Relaxed crystal structures

HfRhZn (Cmcm), relaxed in r2SCAN:
{"group": "Cmcm", "cell": {"a": 4.222, "b": 9.059, "c": 5.166}, "sites": [["Hf", "4c", 0, 0.2886, 0.25], ["Rh", "4c", 0, 0.5996, 0.25], ["Zn", "4a", 0, 0, 0]]}

Hf3Co2Zn3 (P-62m), relaxed in r2SCAN:
{"group": "P-62m", "cell": {"a": 6.844, "c": 3.185}, "sites": [["Hf", "3f", 0.4229, 0, 0], ["Co", "2d", "1/3", "2/3", 0.5], ["Zn", "3g", 0.7733, 0, 0.5]]}

Hf3Co2Zn3 (Cmcm), relaxed in r2SCAN:
{"group": "Cmcm", "cell": {"a": 3.258, "b": 9.666, "c": 16.199}, "sites": [["Hf", "8f", 0, 0.4453, 0.1128], ["Hf", "4c", 0, 0.1629, 0.25], ["Co", "8f", 0, 0.7291, 0.127], ["Zn", "8f", 0, 0.1481, 0.0215], ["Zn", "4c", 0, 0.8869, 0.25]]}

Hf4AgZn (P4/mmm), relaxed in r2SCAN:
{"group": "P4/mmm", "cell": {"a": 3.22, "c": 11.565}, "sites": [["Hf", "2g", 0, 0, 0.3465], ["Hf", "2h", 0.5, 0.5, 0.1695], ["Ag", "1a", 0, 0, 0], ["Zn", "1d", 0.5, 0.5, 0.5]]}

HfZn5 (Cmmm), relaxed in r2SCAN:
{"group": "Cmmm", "cell": {"a": 3.991, "b": 11.304, "c": 4.085}, "sites": [["Hf", "2a", 0, 0, 0], ["Zn", "2c", 0.5, 0, 0.5], ["Zn", "4i", 0, 0.32, 0], ["Zn", "4j", 0, 0.1671, 0.5]]}
